Relaxed structures: Ni(001) on NbN(110) (rock salt structure)

The metal film is strained to fit the substrate, and the learned potential PET-MAD placed it. DFT then relaxed the substrate's upper half and the film's two nearest planes, with the rest of the film rigid.

The interface (24 N, 24 Nb and 36 Ni atoms), relaxed in r2SCAN+rVV10:
84
Lattice="3.1134 4.4031 0 -9.3404 4.4031 0 0 0 25.9094" pbc="T T F"
N -3.114 2.194 5.5
N 0 2.194 5.5
N -6.227 6.598 5.5
N -3.114 6.598 5.5
Nb 0 0.022 5.72
Nb -6.227 4.425 5.72
Nb -3.114 4.425 5.72
Nb 0 4.425 5.72
Nb -1.557 1.99 6.86
Nb -7.784 6.393 6.86
Nb -4.67 6.393 6.86
Nb -1.557 6.393 6.86
N -7.784 4.137 7.06
N -4.67 4.137 7.06
N -1.557 4.137 7.06
N 1.557 4.137 7.06
Nb 0 0 8.599
N -3.113 2.201 8.599
N 0 2.201 8.599
Nb -6.227 4.403 8.599
Nb -3.113 4.403 8.599
Nb 0 4.403 8.599
N -6.227 6.605 8.599
N -3.113 6.605 8.599
N -7.726 4.503 10.136
N -4.719 4.497 10.126
N -1.557 4.516 10.052
N 1.548 4.519 10.052
Nb -4.651 2.307 10.214
Nb -1.552 2.299 10.218
Nb 1.558 2.288 10.207
Nb -4.698 6.701 10.171
Nb -3.077 4.238 11.646
Nb 0 4.237 11.627
Nb -6.266 8.652 11.636
N -6.221 6.432 11.719
N -3.127 6.443 11.661
N -3.135 2.042 11.791
N 0.033 2.041 11.785
Nb -6.222 4.253 11.875
N -1.522 4.331 13.137
N 1.523 4.33 13.131
Nb -1.554 2.19 13.15
N -7.91 4.33 13.182
N -4.538 4.356 13.187
Nb -7.717 6.604 13.224
Nb -4.659 6.582 13.157
Nb -1.642 6.555 13.195
Ni 1.251 4.203 15.033
Ni -1.257 4.587 15.027
Ni -3.77 5.027 14.961
Ni -5.568 8.169 14.982
Ni -6.323 3.096 15.223
Ni -6.142 5.693 15.206
Ni 0.777 1.757 15.369
Ni -3.909 2.621 15.362
Ni -1.566 2.189 15.471
Ni -5.015 4.169 16.919
Ni -7.443 4.622 16.923
Ni -2.295 6.054 16.889
Ni -4.675 6.595 16.877
Ni -7.056 7.133 16.889
Ni -0.536 0.664 16.96
Ni -0.148 3.232 16.952
Ni -2.593 3.715 16.956
Ni 0.131 5.552 16.951
Ni 0.858 1.702 18.656
Ni -1.563 2.192 18.656
Ni -3.985 2.681 18.656
Ni -6.406 3.17 18.656
Ni 1.204 4.148 18.656
Ni -1.217 4.638 18.656
Ni -3.639 5.127 18.656
Ni -6.06 5.616 18.656
Ni -5.714 8.062 18.656
Ni -0.525 0.724 20.39
Ni -0.179 3.17 20.39
Ni -2.601 3.659 20.39
Ni -5.022 4.149 20.39
Ni -7.444 4.638 20.39
Ni 0.167 5.616 20.39
Ni -2.255 6.105 20.39
Ni -4.676 6.595 20.39
Ni -7.098 7.084 20.39

The substrate's slab alone (24 N and 24 Nb atoms), relaxed in r2SCAN+rVV10:
48
Lattice="3.1134 4.4031 0 -9.3404 4.4031 0 0 0 25.9094" pbc="T T F"
N -3.114 2.194 5.5
N 0 2.194 5.5
N -6.227 6.598 5.5
N -3.114 6.598 5.5
Nb 0 0.022 5.72
Nb -6.227 4.425 5.72
Nb -3.114 4.425 5.72
Nb 0 4.425 5.72
Nb -1.557 1.99 6.86
Nb -7.784 6.393 6.86
Nb -4.67 6.393 6.86
Nb -1.557 6.393 6.86
N -7.784 4.137 7.06
N -4.67 4.137 7.06
N -1.557 4.137 7.06
N 1.557 4.137 7.06
Nb 0 0 8.599
N -3.113 2.201 8.599
N 0 2.201 8.599
Nb -6.227 4.403 8.599
Nb -3.113 4.403 8.599
Nb 0 4.403 8.599
N -6.227 6.605 8.599
N -3.113 6.605 8.599
Nb -1.557 1.934 10.032
Nb -4.669 6.353 10.041
N -7.786 4.141 10.138
N -1.558 4.142 10.126
Nb -7.784 6.328 10.051
Nb -1.561 6.339 10.051
N 1.556 4.149 10.204
N -4.671 4.161 10.202
N -3.105 2.015 11.649
N -0.022 2.009 11.655
N -6.216 6.417 11.658
N -3.119 6.422 11.66
Nb -6.255 4.218 11.899
Nb -3.058 4.218 11.875
Nb -0.058 4.215 11.873
Nb -6.207 8.613 11.9
Nb -1.569 2.235 13.082
N -4.666 4.206 13.061
N 1.544 4.181 13.062
Nb -7.788 6.179 13.063
Nb -1.55 6.17 13.07
Nb -4.671 6.625 13.078
N -7.789 4.199 13.483
N -1.558 4.196 13.51

The substrate's slab alone (24 N and 24 Nb atoms), relaxed in r2SCAN+rVV10:
48
Lattice="3.1134 4.4031 0 -9.3404 4.4031 0 0 0 25.9094" pbc="T T F"
N -3.114 2.194 5.5
N 0 2.194 5.5
N -6.227 6.598 5.5
N -3.114 6.598 5.5
Nb 0 0.022 5.72
Nb -6.227 4.425 5.72
Nb -3.114 4.425 5.72
Nb 0 4.425 5.72
Nb -1.557 1.99 6.86
Nb -7.784 6.393 6.86
Nb -4.67 6.393 6.86
Nb -1.557 6.393 6.86
N -7.784 4.137 7.06
N -4.67 4.137 7.06
N -1.557 4.137 7.06
N 1.557 4.137 7.06
Nb 0 0 8.599
N -3.113 2.201 8.599
N 0 2.201 8.599
Nb -6.227 4.403 8.599
Nb -3.113 4.403 8.599
Nb 0 4.403 8.599
N -6.227 6.605 8.599
N -3.113 6.605 8.599
Nb -1.556 1.971 10.052
Nb -7.783 6.374 10.052
Nb -4.67 6.374 10.052
Nb -1.556 6.374 10.052
N -7.785 4.176 10.183
N -4.671 4.176 10.183
N -1.558 4.176 10.183
N 1.556 4.176 10.183
N -3.114 1.88 11.655
N -0.001 1.88 11.655
N -6.228 6.283 11.655
N -3.114 6.283 11.655
Nb -6.231 4.114 11.93
Nb -3.117 4.114 11.93
Nb -0.004 4.114 11.93
Nb -6.231 8.517 11.93
Nb -1.558 2.107 13.027
Nb -7.785 6.511 13.027
Nb -4.672 6.511 13.027
Nb -1.558 6.511 13.027
N -7.786 4.31 13.289
N -4.673 4.31 13.289
N -1.559 4.31 13.289
N 1.554 4.31 13.289

The strained film alone (36 Ni atoms), relaxed in r2SCAN+rVV10:
36
Lattice="3.1134 4.4031 0 -9.3404 4.4031 0 0 0 25.9094" pbc="T T F"
Ni -1.064 1.722 15.482
Ni -3.486 2.211 15.482
Ni 1.703 3.679 15.482
Ni -0.718 4.168 15.482
Ni -3.14 4.657 15.482
Ni -5.561 5.147 15.482
Ni -7.983 5.636 15.482
Ni -2.794 7.104 15.482
Ni -5.215 7.593 15.482
Ni -0.026 0.254 17.143
Ni 0.32 2.7 17.143
Ni -2.102 3.19 17.143
Ni -4.523 3.679 17.143
Ni -6.945 4.168 17.143
Ni 0.666 5.146 17.143
Ni -1.756 5.636 17.143
Ni -4.177 6.125 17.143
Ni -6.599 6.614 17.143
Ni -1.065 1.721 18.9
Ni -3.486 2.21 18.9
Ni 1.703 3.678 18.9
Ni -0.719 4.167 18.9
Ni -3.14 4.656 18.9
Ni -5.562 5.146 18.9
Ni -7.983 5.635 18.9
Ni -2.794 7.102 18.9
Ni -5.216 7.592 18.9
Ni -0.027 0.253 20.633
Ni 0.319 2.699 20.633
Ni -2.102 3.189 20.633
Ni -4.524 3.678 20.633
Ni -6.946 4.167 20.633
Ni 0.665 5.146 20.633
Ni -1.756 5.635 20.633
Ni -4.178 6.124 20.633
Ni -6.6 6.613 20.633
